Relaxed structures from a DFT study of the etch step (*Ge)3GeH + H2O(g) + H2O(g) → (*Ge)3Ge(OH) + H2(g) + H2O(g) (H2O replacing H, with a second H2O as the proton's relay) on Ge(111), with one H on each top Ge atom

They can include metastable forms, forms that only their symmetry keeps from distorting, and reference structures, such as a clean host or a free molecule. Many lattices were held, and may come from another functional. Learned potentials proposed many of the starting structures, and made any amorphous part.

A slab (54 Ge and 18 H atoms), relaxed in r2SCAN+rVV10 with the first 27 atoms held:
72
Lattice="11.9997 0 0 -5.9999 10.3921 0 0 0 25" pbc="T T F"
H 0 0 6
H 4 0 6
H 8 0 6
H -2 3.464 6
H 2 3.464 6
H 6 3.464 6
H -4 6.928 6
H 0 6.928 6
H 4 6.928 6
Ge 0 0 7.541
Ge 4 0 7.541
Ge 8 0 7.541
Ge -2 3.464 7.541
Ge 2 3.464 7.541
Ge 6 3.464 7.541
Ge -4 6.928 7.541
Ge 0 6.928 7.541
Ge 4 6.928 7.541
Ge 0 2.309 8.358
Ge 4 2.309 8.358
Ge 8 2.309 8.358
Ge -2 5.773 8.358
Ge 2 5.773 8.358
Ge 6 5.773 8.358
Ge -4 9.237 8.358
Ge 0 9.237 8.358
Ge 4 9.237 8.358
Ge -0.013 2.309 10.796
Ge 3.986 2.31 10.796
Ge 7.988 2.311 10.796
Ge -2.011 5.776 10.795
Ge 1.989 5.773 10.796
Ge 5.987 5.776 10.796
Ge -4.013 9.239 10.796
Ge -0.009 9.238 10.796
Ge 3.988 9.239 10.796
Ge 1.988 1.155 11.615
Ge 5.989 1.155 11.611
Ge 9.989 1.154 11.617
Ge -0.011 4.618 11.612
Ge 3.991 4.618 11.615
Ge 7.989 4.621 11.61
Ge -2.01 8.085 11.612
Ge 1.991 8.081 11.617
Ge 5.989 8.084 11.614
Ge 1.998 1.154 14.058
Ge 5.999 1.157 14.053
Ge 10 1.153 14.061
Ge -0.003 4.619 14.054
Ge 3.996 4.62 14.059
Ge 7.998 4.619 14.052
Ge -2.001 8.084 14.055
Ge 2.001 8.082 14.06
Ge 5.997 8.082 14.057
Ge 4.001 0.001 14.838
Ge 7.999 0 14.84
Ge 1.997 3.464 14.841
Ge 5.999 3.465 14.838
Ge 9.998 3.464 14.838
Ge -4 6.927 14.839
Ge -0.001 6.928 14.839
Ge 4.001 6.927 14.844
Ge -5.999 10.39 14.846
H 4.007 0 16.389
H 8.002 0.001 16.391
H -1.998 3.465 16.389
H 2 3.463 16.391
H 6.005 3.462 16.389
H -3.996 6.924 16.389
H 0.002 6.924 16.389
H 4.007 6.924 16.388
H -5.995 10.387 16.397

A slab (54 Ge, 22 H and 2 O atoms), relaxed in r2SCAN+rVV10 with the first 27 atoms held:
78
Lattice="11.9997 0 0 -5.9999 10.3921 0 0 0 25" pbc="T T F"
H 0 0 6
H 4 0 6
H 8 0 6
H -2 3.464 6
H 2 3.464 6
H 6 3.464 6
H -4 6.928 6
H 0 6.928 6
H 4 6.928 6
Ge 0 0 7.541
Ge 4 0 7.541
Ge 8 0 7.541
Ge -2 3.464 7.541
Ge 2 3.464 7.541
Ge 6 3.464 7.541
Ge -4 6.928 7.541
Ge 0 6.928 7.541
Ge 4 6.928 7.541
Ge 0 2.309 8.358
Ge 4 2.309 8.358
Ge 8 2.309 8.358
Ge -2 5.773 8.358
Ge 2 5.773 8.358
Ge 6 5.773 8.358
Ge -4 9.237 8.358
Ge 0 9.237 8.358
Ge 4 9.237 8.358
Ge 0.001 2.321 10.796
Ge 4.001 2.325 10.796
Ge 8 2.323 10.797
Ge -2.004 5.777 10.798
Ge 2.007 5.775 10.798
Ge 6 5.782 10.807
Ge -4.003 9.244 10.798
Ge 0.001 9.243 10.782
Ge 4.007 9.244 10.798
Ge 2.004 1.163 11.61
Ge 6.001 1.155 11.593
Ge 10.001 1.163 11.61
Ge 0.002 4.628 11.615
Ge 4.006 4.627 11.648
Ge 7.998 4.628 11.643
Ge -1.995 8.09 11.596
Ge 2 8.09 11.59
Ge 6.003 8.088 11.644
Ge 5.999 1.161 14.024
Ge -2 8.09 14.028
Ge 2.002 8.088 14.02
Ge 2.014 1.165 14.052
Ge 9.993 1.165 14.054
Ge 0.004 4.63 14.058
Ge 4.009 4.622 14.102
Ge 7.994 4.621 14.098
Ge 5.998 8.07 14.1
Ge 0.006 0.013 14.816
Ge 4.012 0 14.827
Ge 7.993 -0.001 14.818
Ge -1.99 3.471 14.847
Ge 0.004 6.946 14.821
Ge 6.003 3.44 14.872
Ge 1.998 3.469 14.851
Ge -3.974 6.938 14.866
Ge 3.975 6.937 14.86
H 0.017 0.073 16.378
H 6.012 3.276 16.406
H 1.979 3.447 16.401
H -1.972 3.451 16.399
H -3.87 7.001 16.408
H 0.007 6.957 16.372
H 3.86 6.996 16.392
H -1.981 10.386 16.379
H 1.992 10.379 16.371
O 5.887 5.666 17.266
H 6.088 8.971 17.499
H 5.924 6.583 17.601
H 6.598 5.206 17.723
O 5.826 8.318 18.163
H 4.901 8.519 18.34

A slab (54 Ge, 22 H and 2 O atoms), relaxed in r2SCAN+rVV10 with the first 27 atoms held:
78
Lattice="11.9997 0 0 -5.9999 10.3921 0 0 0 25" pbc="T T F"
H 0 0 6
H 4 0 6
H 8 0 6
H -2 3.464 6
H 2 3.464 6
H 6 3.464 6
H -4 6.928 6
H 0 6.928 6
H 4 6.928 6
Ge 0 0 7.541
Ge 4 0 7.541
Ge 8 0 7.541
Ge -2 3.464 7.541
Ge 2 3.464 7.541
Ge 6 3.464 7.541
Ge -4 6.928 7.541
Ge 0 6.928 7.541
Ge 4 6.928 7.541
Ge 0 2.309 8.358
Ge 4 2.309 8.358
Ge 8 2.309 8.358
Ge -2 5.773 8.358
Ge 2 5.773 8.358
Ge 6 5.773 8.358
Ge -4 9.237 8.358
Ge 0 9.237 8.358
Ge 4 9.237 8.358
Ge -0.013 2.304 10.797
Ge 3.988 2.301 10.792
Ge 7.99 2.301 10.796
Ge -2.011 5.767 10.796
Ge 1.989 5.77 10.795
Ge 5.993 5.772 10.8
Ge -4.008 9.23 10.799
Ge -0.012 9.233 10.794
Ge 4.002 9.235 10.801
Ge 1.989 1.149 11.612
Ge 5.99 1.148 11.616
Ge 9.99 1.15 11.627
Ge -0.009 4.613 11.615
Ge 3.992 4.612 11.604
Ge 7.992 4.609 11.613
Ge -2.006 8.074 11.618
Ge 1.995 8.082 11.601
Ge 5.997 8.077 11.643
Ge 3.999 4.602 14.047
Ge 1.986 8.096 14.042
Ge 1.994 1.148 14.052
Ge 10.004 1.147 14.072
Ge 5.993 1.15 14.059
Ge -0.004 4.611 14.058
Ge 8 4.613 14.055
Ge -2.002 8.079 14.061
Ge 6.029 8.097 14.1
Ge 7.995 0.003 14.85
Ge 1.999 3.456 14.836
Ge 6.001 3.459 14.842
Ge 9.997 3.457 14.85
Ge 0.003 6.923 14.836
Ge 4 6.931 14.783
Ge -2.005 10.389 14.843
Ge 0.006 0.014 14.882
Ge -3.98 6.909 14.866
H 0.029 0.052 16.42
H -1.999 3.463 16.401
H 2.005 3.456 16.386
H 5.995 3.463 16.392
H -3.941 6.884 16.41
H 0.023 6.928 16.389
H -2.002 10.388 16.393
H 1.975 10.373 16.398
O 4.035 6.939 16.613
H 3.148 6.887 16.986
H 5.346 7.796 17.535
O 6.102 8.282 17.915
H 9.838 0.291 18.41
H 4.396 10.187 18.417
H 6.549 7.636 18.469

A slab (54 Ge, 22 H and 2 O atoms), relaxed in r2SCAN+rVV10 with the first 27 atoms held:
78
Lattice="11.9997 0 0 -5.9999 10.3921 0 0 0 25" pbc="T T F"
H 0 0 6
H 4 0 6
H 8 0 6
H -2 3.464 6
H 2 3.464 6
H 6 3.464 6
H -4 6.928 6
H 0 6.928 6
H 4 6.928 6
Ge 0 0 7.541
Ge 4 0 7.541
Ge 8 0 7.541
Ge -2 3.464 7.541
Ge 2 3.464 7.541
Ge 6 3.464 7.541
Ge -4 6.928 7.541
Ge 0 6.928 7.541
Ge 4 6.928 7.541
Ge 0 2.309 8.358
Ge 4 2.309 8.358
Ge 8 2.309 8.358
Ge -2 5.773 8.358
Ge 2 5.773 8.358
Ge 6 5.773 8.358
Ge -4 9.237 8.358
Ge 0 9.237 8.358
Ge 4 9.237 8.358
Ge -0.007 2.306 10.795
Ge 3.995 2.309 10.796
Ge 7.993 2.311 10.798
Ge -2.014 5.764 10.798
Ge 1.999 5.764 10.798
Ge 5.994 5.767 10.807
Ge -4.011 9.23 10.797
Ge -0.001 9.23 10.782
Ge 4.001 9.231 10.799
Ge 1.995 1.149 11.608
Ge 5.995 1.142 11.594
Ge 9.993 1.15 11.611
Ge -0.006 4.615 11.611
Ge 3.998 4.613 11.639
Ge 7.99 4.614 11.648
Ge -1.999 8.079 11.588
Ge 1.997 8.077 11.6
Ge 5.997 8.074 11.643
Ge 5.995 1.144 14.026
Ge -1.998 8.073 14.018
Ge 2.003 8.072 14.033
Ge 2.007 1.151 14.052
Ge 9.983 1.152 14.054
Ge -0.005 4.611 14.055
Ge 4.011 4.612 14.092
Ge 7.99 4.61 14.105
Ge 6.006 8.062 14.1
Ge 11.995 0.004 14.819
Ge 1.997 3.458 14.84
Ge 0.001 6.927 14.82
Ge -1.995 10.373 14.82
Ge 1.987 10.376 14.827
Ge 6 3.426 14.871
Ge 10.003 3.455 14.853
Ge -3.968 6.926 14.863
Ge 3.985 6.926 14.862
H -0.004 0.071 16.381
H 5.996 3.276 16.406
H -1.971 3.436 16.402
H 1.987 3.442 16.393
H 0 6.939 16.372
H -3.838 6.995 16.4
H 3.894 6.987 16.398
H -1.987 10.365 16.373
H 1.985 10.375 16.378
O 6.153 5.679 17.271
H 6.018 8.999 17.494
H 6.114 6.599 17.599
H 5.403 5.239 17.682
O 6.2 8.333 18.172
H -4.897 8.516 18.451

A slab (54 Ge, 22 H and 2 O atoms), relaxed in r2SCAN+rVV10 with the first 27 atoms held:
78
Lattice="11.9997 0 0 -5.9999 10.3921 0 0 0 25" pbc="T T F"
H 0 0 6
H 4 0 6
H 8 0 6
H -2 3.464 6
H 2 3.464 6
H 6 3.464 6
H -4 6.928 6
H 0 6.928 6
H 4 6.928 6
Ge 0 0 7.541
Ge 4 0 7.541
Ge 8 0 7.541
Ge -2 3.464 7.541
Ge 2 3.464 7.541
Ge 6 3.464 7.541
Ge -4 6.928 7.541
Ge 0 6.928 7.541
Ge 4 6.928 7.541
Ge 0 2.309 8.358
Ge 4 2.309 8.358
Ge 8 2.309 8.358
Ge -2 5.773 8.358
Ge 2 5.773 8.358
Ge 6 5.773 8.358
Ge -4 9.237 8.358
Ge 0 9.237 8.358
Ge 4 9.237 8.358
Ge -0.001 2.304 10.795
Ge 3.992 2.303 10.793
Ge 7.994 2.303 10.793
Ge -2.004 5.767 10.795
Ge 1.995 5.766 10.795
Ge 5.994 5.777 10.801
Ge -4.012 9.225 10.802
Ge -0.005 9.23 10.794
Ge 4.005 9.225 10.802
Ge 1.997 1.144 11.614
Ge 5.994 1.148 11.607
Ge 9.997 1.147 11.604
Ge -0.004 4.611 11.616
Ge 3.998 4.611 11.61
Ge 7.994 4.612 11.606
Ge -2.004 8.076 11.613
Ge 1.998 8.076 11.609
Ge 5.997 8.075 11.668
Ge 10.01 1.147 14.044
Ge 5.979 1.153 14.049
Ge 7.997 4.615 14.046
Ge 1.993 1.146 14.058
Ge -0.008 4.607 14.061
Ge 3.989 4.612 14.051
Ge -2.005 8.074 14.055
Ge 1.996 8.061 14.051
Ge 6.003 8.075 14.136
Ge 1.996 3.453 14.843
Ge 5.996 3.463 14.832
Ge 9.988 3.451 14.838
Ge -0.007 6.918 14.841
Ge -2.008 10.38 14.847
Ge 1.993 10.386 14.791
Ge 0 0.006 14.875
Ge -3.981 6.906 14.869
Ge 3.987 6.909 14.859
H 7.966 0.017 16.355
H -0.005 0.107 16.415
H 9.989 3.447 16.389
H 2.004 3.458 16.394
H 5.999 3.46 16.384
H -3.885 6.849 16.408
H 0.005 6.924 16.393
H 3.916 6.868 16.398
H -1.995 10.384 16.397
H 3.277 9.817 17.484
O 6.179 8.141 17.607
H 6.109 7.236 17.925
H 5.341 8.562 17.872
O 3.762 9.471 18.247
H 3.089 9.043 18.785

A slab (54 Ge, 22 H and 2 O atoms), relaxed in r2SCAN+rVV10 with the first 27 atoms held:
78
Lattice="11.9997 0 0 -5.9999 10.3921 0 0 0 25" pbc="T T F"
H 0 0 6
H 4 0 6
H 8 0 6
H -2 3.464 6
H 2 3.464 6
H 6 3.464 6
H -4 6.928 6
H 0 6.928 6
H 4 6.928 6
Ge 0 0 7.541
Ge 4 0 7.541
Ge 8 0 7.541
Ge -2 3.464 7.541
Ge 2 3.464 7.541
Ge 6 3.464 7.541
Ge -4 6.928 7.541
Ge 0 6.928 7.541
Ge 4 6.928 7.541
Ge 0 2.309 8.358
Ge 4 2.309 8.358
Ge 8 2.309 8.358
Ge -2 5.773 8.358
Ge 2 5.773 8.358
Ge 6 5.773 8.358
Ge -4 9.237 8.358
Ge 0 9.237 8.358
Ge 4 9.237 8.358
Ge -0.007 2.297 10.795
Ge 3.999 2.299 10.793
Ge 7.995 2.299 10.795
Ge -2.004 5.764 10.795
Ge 1.995 5.762 10.794
Ge 5.998 5.779 10.802
Ge -4.01 9.225 10.8
Ge -0.005 9.224 10.793
Ge 4.003 9.225 10.802
Ge 1.999 1.145 11.604
Ge 5.998 1.14 11.608
Ge 9.993 1.143 11.616
Ge -0.004 4.605 11.612
Ge 4.001 4.61 11.605
Ge 7.995 4.61 11.609
Ge -2.005 8.073 11.613
Ge 1.998 8.072 11.608
Ge 5.997 8.079 11.667
Ge 1.993 1.149 14.041
Ge 3.99 4.623 14.046
Ge 8.009 4.626 14.049
Ge 1.998 8.079 14.049
Ge 6.002 1.136 14.051
Ge 10 1.151 14.059
Ge -0.003 4.616 14.055
Ge -2.002 8.078 14.056
Ge 5.992 8.086 14.136
Ge 1.999 3.455 14.829
Ge 6.002 3.458 14.796
Ge 9.998 3.46 14.842
Ge 0.001 6.926 14.837
Ge -2.006 10.39 14.834
Ge 2.005 10.385 14.847
Ge 0.001 0.021 14.872
Ge -3.99 6.922 14.866
Ge 3.98 6.919 14.86
H 3.996 0.002 16.386
H 0.018 0.14 16.41
H 6.009 3.421 16.358
H 2.012 3.454 16.381
H 9.996 3.466 16.392
H -3.918 6.868 16.412
H 0.008 6.923 16.388
H 3.898 6.871 16.396
H 1.996 10.383 16.396
H 6.031 4.872 17.524
O 5.855 8.219 17.587
H 5.9 7.276 17.832
H 6.561 8.637 18.089
O 5.809 5.486 18.238
H 4.892 5.281 18.451

A slab (54 Ge, 22 H and 2 O atoms), relaxed in r2SCAN+rVV10 with the first 27 atoms held:
78
Lattice="11.9997 0 0 -5.9999 10.3921 0 0 0 25" pbc="T T F"
H 0 0 6
H 4 0 6
H 8 0 6
H -2 3.464 6
H 2 3.464 6
H 6 3.464 6
H -4 6.928 6
H 0 6.928 6
H 4 6.928 6
Ge 0 0 7.541
Ge 4 0 7.541
Ge 8 0 7.541
Ge -2 3.464 7.541
Ge 2 3.464 7.541
Ge 6 3.464 7.541
Ge -4 6.928 7.541
Ge 0 6.928 7.541
Ge 4 6.928 7.541
Ge 0 2.309 8.358
Ge 4 2.309 8.358
Ge 8 2.309 8.358
Ge -2 5.773 8.358
Ge 2 5.773 8.358
Ge 6 5.773 8.358
Ge -4 9.237 8.358
Ge 0 9.237 8.358
Ge 4 9.237 8.358
Ge -0.004 2.316 10.795
Ge 3.99 2.324 10.801
Ge 7.992 2.317 10.796
Ge -2.004 5.777 10.795
Ge 2.001 5.775 10.801
Ge 5.985 5.775 10.802
Ge -4.004 9.244 10.792
Ge -0.003 9.243 10.792
Ge 3.993 9.245 10.794
Ge 1.995 1.159 11.613
Ge 5.99 1.16 11.606
Ge 9.994 1.163 11.611
Ge -0.004 4.625 11.613
Ge 7.993 4.628 11.616
Ge -2.003 8.088 11.606
Ge 1.995 8.086 11.612
Ge 5.996 8.089 11.603
Ge 3.993 4.624 11.663
Ge 5.989 1.151 14.046
Ge -1.998 8.092 14.047
Ge 5.98 8.091 14.042
Ge 1.986 1.164 14.053
Ge 9.988 1.159 14.055
Ge -0.004 4.62 14.054
Ge 3.982 4.625 14.128
Ge 7.988 4.618 14.061
Ge 1.996 8.085 14.054
Ge 3.986 0.006 14.837
Ge 7.989 0.001 14.836
Ge 11.991 0.003 14.836
Ge 5.996 3.451 14.849
Ge 9.995 3.469 14.838
Ge -4.006 6.942 14.812
Ge -0.004 6.929 14.84
Ge 1.975 3.456 14.875
Ge 3.995 6.947 14.864
H 7.99 0.004 16.387
H 1.898 3.401 16.414
H 6.059 3.379 16.395
H 9.996 3.466 16.391
H -0.007 6.931 16.39
H -3.968 6.975 16.371
H 4.014 7.023 16.4
H -2.004 10.39 16.388
H 5.996 10.383 16.388
O 3.847 4.657 17.645
H 6.966 4.856 17.75
H 6.724 6.356 17.755
H 4.71 5.02 17.918
O 6.457 5.542 18.199
H 3.478 4.265 18.441

A slab (54 Ge, 18 H and 1 O atoms), relaxed in r2SCAN+rVV10 with the first 27 atoms held:
73
Lattice="11.9997 0 0 -5.9999 10.3921 0 0 0 25" pbc="T T F"
H 0 0 6
H 4 0 6
H 8 0 6
H -2 3.464 6
H 2 3.464 6
H 6 3.464 6
H -4 6.928 6
H 0 6.928 6
H 4 6.928 6
Ge 0 0 7.541
Ge 4 0 7.541
Ge 8 0 7.541
Ge -2 3.464 7.541
Ge 2 3.464 7.541
Ge 6 3.464 7.541
Ge -4 6.928 7.541
Ge 0 6.928 7.541
Ge 4 6.928 7.541
Ge 0 2.309 8.358
Ge 4 2.309 8.358
Ge 8 2.309 8.358
Ge -2 5.773 8.358
Ge 2 5.773 8.358
Ge 6 5.773 8.358
Ge -4 9.237 8.358
Ge 0 9.237 8.358
Ge 4 9.237 8.358
Ge -0.001 2.311 10.796
Ge 3.996 2.307 10.795
Ge 7.996 2.31 10.796
Ge -2.002 5.772 10.796
Ge 1.997 5.774 10.796
Ge 5.998 5.772 10.797
Ge -3.999 9.236 10.795
Ge -0.004 9.237 10.795
Ge 4 9.237 10.795
Ge 1.997 1.152 11.616
Ge 5.998 1.153 11.614
Ge 9.999 1.155 11.611
Ge 0 4.618 11.616
Ge 3.998 4.616 11.613
Ge 7.999 4.618 11.62
Ge -1.999 8.08 11.616
Ge 2 8.084 11.612
Ge 6.002 8.081 11.611
Ge 2.001 1.153 14.06
Ge 5.998 1.154 14.057
Ge 9.998 1.156 14.055
Ge 0.002 4.618 14.059
Ge 4.002 4.595 14.058
Ge 8.001 4.618 14.064
Ge -1.996 8.079 14.06
Ge 1.997 8.085 14.058
Ge 6.013 8.084 14.056
Ge -0.001 0 14.839
Ge 8 0.001 14.84
Ge -1.997 3.464 14.845
Ge 1.998 3.458 14.85
Ge 0.004 6.926 14.846
Ge 4.008 6.908 14.808
Ge -1.998 10.387 14.843
Ge 6.007 3.457 14.852
Ge -3.992 6.926 14.851
H 8.005 0.003 16.391
H -1.991 3.455 16.395
H 2.001 3.451 16.398
H 6.008 3.451 16.4
H -3.987 6.927 16.401
H 0.001 6.925 16.395
H -1.993 10.388 16.394
H 5.999 10.391 16.392
O 4.011 6.765 16.611
H 4.161 7.623 17.024

A slab (54 Ge, 18 H and 1 O atoms), relaxed in r2SCAN+rVV10 with the first 27 atoms held:
73
Lattice="11.9997 0 0 -5.9999 10.3921 0 0 0 25" pbc="T T F"
H 0 0 6
H 4 0 6
H 8 0 6
H -2 3.464 6
H 2 3.464 6
H 6 3.464 6
H -4 6.928 6
H 0 6.928 6
H 4 6.928 6
Ge 0 0 7.541
Ge 4 0 7.541
Ge 8 0 7.541
Ge -2 3.464 7.541
Ge 2 3.464 7.541
Ge 6 3.464 7.541
Ge -4 6.928 7.541
Ge 0 6.928 7.541
Ge 4 6.928 7.541
Ge 0 2.309 8.358
Ge 4 2.309 8.358
Ge 8 2.309 8.358
Ge -2 5.773 8.358
Ge 2 5.773 8.358
Ge 6 5.773 8.358
Ge -4 9.237 8.358
Ge 0 9.237 8.358
Ge 4 9.237 8.358
Ge 0.003 2.313 10.796
Ge 3.999 2.308 10.796
Ge 7.998 2.308 10.796
Ge -2.002 5.772 10.796
Ge 1.999 5.776 10.795
Ge 5.999 5.772 10.796
Ge -3.997 9.239 10.794
Ge -0.001 9.237 10.794
Ge 4.003 9.239 10.795
Ge 2.001 1.156 11.617
Ge 6.002 1.153 11.615
Ge 10.004 1.156 11.611
Ge 0.002 4.621 11.617
Ge 3.999 4.618 11.612
Ge 8 4.617 11.617
Ge -1.997 8.081 11.615
Ge 2.003 8.086 11.61
Ge 6.005 8.081 11.61
Ge 2.006 1.156 14.061
Ge 6.003 1.154 14.059
Ge 10.002 1.155 14.053
Ge 0.003 4.616 14.06
Ge 4.002 4.598 14.057
Ge 8.002 4.618 14.06
Ge -1.995 8.078 14.059
Ge 1.996 8.083 14.054
Ge 6.013 8.083 14.055
Ge 0.005 0.001 14.837
Ge -1.997 3.462 14.843
Ge 6.007 3.46 14.849
Ge -3.992 6.925 14.847
Ge 0.004 6.924 14.846
Ge 4.005 6.91 14.808
Ge -1.994 10.387 14.843
Ge 2.005 10.39 14.838
Ge 2.001 3.46 14.852
H -1.992 3.456 16.394
H 2.007 3.455 16.401
H 6.009 3.454 16.398
H -3.986 6.926 16.396
H 0.005 6.928 16.395
H -5.998 10.391 16.389
H -1.991 10.387 16.393
H 2.016 10.389 16.39
O 4.009 6.761 16.61
H 4.033 7.626 17.037

A slab (54 Ge, 18 H and 1 O atoms), relaxed in r2SCAN+rVV10 with the first 27 atoms held:
73
Lattice="11.9997 0 0 -5.9999 10.3921 0 0 0 25" pbc="T T F"
H 0 0 6
H 4 0 6
H 8 0 6
H -2 3.464 6
H 2 3.464 6
H 6 3.464 6
H -4 6.928 6
H 0 6.928 6
H 4 6.928 6
Ge 0 0 7.541
Ge 4 0 7.541
Ge 8 0 7.541
Ge -2 3.464 7.541
Ge 2 3.464 7.541
Ge 6 3.464 7.541
Ge -4 6.928 7.541
Ge 0 6.928 7.541
Ge 4 6.928 7.541
Ge 0 2.309 8.358
Ge 4 2.309 8.358
Ge 8 2.309 8.358
Ge -2 5.773 8.358
Ge 2 5.773 8.358
Ge 6 5.773 8.358
Ge -4 9.237 8.358
Ge 0 9.237 8.358
Ge 4 9.237 8.358
Ge 0.002 2.313 10.796
Ge 4 2.309 10.795
Ge 8 2.309 10.796
Ge -2.001 5.773 10.796
Ge 2 5.776 10.795
Ge 5.999 5.77 10.796
Ge -3.996 9.239 10.795
Ge 0.001 9.238 10.795
Ge 4.002 9.239 10.796
Ge 2.001 1.156 11.617
Ge 6.002 1.154 11.616
Ge 10.004 1.156 11.615
Ge 0.002 4.621 11.616
Ge 3.999 4.618 11.615
Ge 8.001 4.618 11.616
Ge -1.996 8.081 11.616
Ge 2.003 8.084 11.613
Ge 6.005 8.08 11.605
Ge 6.017 8.094 14.048
Ge 2.007 1.159 14.06
Ge 6.006 1.154 14.059
Ge 10 1.154 14.059
Ge 0.005 4.617 14.059
Ge 4.005 4.612 14.06
Ge 8.002 4.617 14.059
Ge -1.991 8.082 14.06
Ge 1.995 8.086 14.059
Ge 0.006 0.007 14.841
Ge -1.995 3.463 14.844
Ge 2.005 3.464 14.848
Ge 6.005 3.46 14.846
Ge -3.991 6.928 14.84
Ge 0.005 6.923 14.849
Ge 4.01 6.935 14.814
Ge -1.994 10.391 14.843
Ge 2.004 10.39 14.848
H 8.006 0.003 16.397
H -1.992 3.462 16.394
H 2.006 3.457 16.397
H 6.012 3.455 16.396
H -3.995 6.93 16.392
H 0.003 6.926 16.397
H -5.988 10.387 16.393
H -1.991 10.389 16.393
O 3.941 6.932 16.622
H 4.775 7.225 17.007
